Relaxed surfaces of KTa3O8 (P21/c)

Miller indices refer to the conventional cell with roughly a = 7.8 Å, b = 5.3 Å, c = 16.0 Å, beta = 107.5°. A slab's termination, or an adsorbate's site, needn't be the most stable one. Unless it was free, the lattice is the bulk crystal's, which may come from another functional.

A (001) slab (4 K, 32 O and 12 Ta atoms), relaxed in r2SCAN:
48
Lattice="5.2672 0 0 0 7.7967 0 0 0 31.8386" pbc="T T F"
O 1.876 6.914 7.958
K 1.309 3.831 8.78
O 5.131 0.971 9.167
Ta 1.4 7.581 9.49
O 2.471 1.529 9.615
O 0.248 6.042 10.006
O 4.346 3.546 10.392
Ta 4.045 1.676 10.598
O 3.021 6.984 10.645
Ta 4.059 5.426 11.07
O 0.398 0.827 11.636
O 2.278 4.64 11.711
O 3.116 1.612 12.336
O 4.908 5.544 12.668
Ta 1.488 0.779 13.193
Ta 1.464 4.745 13.392
O 1.852 6.769 13.424
O 0.459 3.124 13.464
O 3.066 4.065 14.223
O 0.018 0.886 14.423
Ta 4.116 2.475 14.63
O 2.616 1.363 14.779
K 3.996 6.593 14.948
O 0.828 5.069 15.415
O 4.439 2.727 16.424
K 1.271 1.203 16.891
O 2.651 6.433 17.06
Ta 1.151 5.322 17.209
O 5.249 6.911 17.416
O 2.201 3.732 17.616
O 3.415 1.028 18.415
Ta 3.803 3.052 18.447
O 4.808 4.672 18.375
Ta 3.779 7.017 18.646
O 0.36 2.253 19.171
O 2.152 6.185 19.503
O 2.989 3.157 20.128
O 4.87 6.969 20.203
Ta 1.208 2.37 20.768
O 2.246 0.813 21.194
Ta 1.222 6.121 21.241
O 0.921 4.251 21.447
O 5.019 1.754 21.833
O 2.796 6.267 22.223
Ta 3.867 0.215 22.348
O 0.136 6.826 22.672
K 3.959 3.965 23.059
O 3.391 0.883 23.88
